Relaxed surfaces of InAsGe2 (Pmm2)

Miller indices refer to the conventional cell with roughly a = 4.1 Å, b = 12.5 Å, c = 5.9 Å. A slab's termination, or an adsorbate's site, needn't be the most stable one. Unless it was free, the lattice is the bulk crystal's, which may come from another functional.

A (010) slab (3 As, 6 Ge and 3 In atoms), relaxed in r2SCAN+rVV10 with the first 4 atoms held:
12
Lattice="4.1288 0 0 0 5.8645 0 0 0 24.6569" pbc="T T F"
Ge 0 1.683 11.205
Ge 2.064 3.096 11.205
Ge 0 0.084 13.121
Ge 2.064 4.563 13.165
As 0 1.13 6.983
In 2.064 2.618 7.565
Ge 0 0.143 9.241
Ge 2.064 4.61 9.241
As 0 1.383 15.201
In 2.064 3.024 15.322
In 0 5.366 17.027
As 2.064 4.025 17.802
